Relaxed point defects in NiLiPd2Hf3Sn2Al (Imm2)

Each is one defect in a periodic cell, named by the atoms that it adds and removes. Nearby atoms may have rearranged, and its site needn't be the most stable one. Unless it was free, the lattice is the bulk crystal's, which may come from another functional.

One Ni vacancy (Al8Hf24Li8Ni7Pd16Sn16), relaxed in r2SCAN:
79
Lattice="8.718 0 -6.3252 0 0 -12.6504 17.436 13.2056 -12.6504" pbc="T T T"
Sn 21.783 11.015 -26.907
Hf 17.436 11.155 -23.984
Hf 21.796 11.034 -23.886
Sn 19.598 8.822 -23.757
Pd 15.266 11.12 -22.249
Pd 19.606 11.12 -22.249
Ni 15.259 6.603 -22.133
Al 13.076 6.603 -20.688
Hf 15.253 8.775 -20.735
Hf 19.619 8.775 -20.735
Sn 17.436 11.003 -20.592
Sn 21.807 11.015 -20.582
Pd 13.072 4.52 -19.09
Li 10.898 6.603 -19.082
Li 15.258 6.603 -19.086
Pd 13.072 8.685 -19.09
Pd 17.436 8.681 -19.092
Hf 8.718 2.051 -17.659
Hf 17.436 11.027 -17.573
Hf 21.794 11.034 -17.561
Sn 10.88 4.384 -17.432
Sn 15.253 8.805 -17.427
Sn 19.619 8.805 -17.427
Hf 8.718 6.603 -17.269
Hf 13.071 6.603 -17.263
Pd 6.548 2.086 -15.924
Pd 10.888 2.086 -15.924
Pd 15.251 11.14 -15.93
Pd 19.621 11.14 -15.93
Ni 10.895 6.603 -15.808
Ni 15.256 6.603 -15.802
Hf 6.535 4.43 -14.41
Hf 10.901 4.43 -14.41
Al 8.718 6.603 -14.369
Al 13.078 6.603 -14.363
Hf 15.256 8.775 -14.411
Hf 19.616 8.775 -14.411
Sn 4.347 2.191 -14.257
Sn 8.718 2.203 -14.266
Sn 17.436 11.008 -14.281
Hf 6.526 0 -14.097
Hf 2.088 0 -14.005
Pd 8.718 4.525 -12.767
Pd 13.082 4.52 -12.765
Li 10.896 6.603 -12.761
Li 15.256 6.603 -12.757
Pd 13.082 8.685 -12.765
Pd 17.436 8.686 -12.764
Ni 4.355 0 -12.644
Al 6.546 0 -11.211
Hf 4.36 2.172 -11.236
Hf 8.718 2.178 -11.248
Al 2.221 0 -11.143
Sn 6.535 4.4 -11.102
Sn 10.901 4.4 -11.102
Sn 15.274 8.822 -11.107
Hf 8.718 6.603 -10.935
Hf 13.083 6.603 -10.937
Li 4.441 0 -9.556
Pd 6.533 2.065 -9.605
Pd 10.903 2.065 -9.605
Li 0 0 -9.523
Ni 10.898 6.603 -9.477
Hf 6.538 4.43 -8.086
Hf 10.898 4.43 -8.086
Sn 8.718 2.198 -7.956
Al 8.718 6.603 -8.032
Sn 4.371 2.191 -7.932
Hf 2.192 0 -7.772
Hf 6.63 0 -7.68
Pd 8.718 4.52 -6.439
Ni 0 0 -6.32
Ni 4.363 0 -6.319
Al 2.172 0 -4.886
Hf 4.358 2.172 -4.911
Al 6.497 0 -4.818
Sn 6.556 4.384 -4.782
Li 0 0 -3.309
Li 4.277 0 -3.231
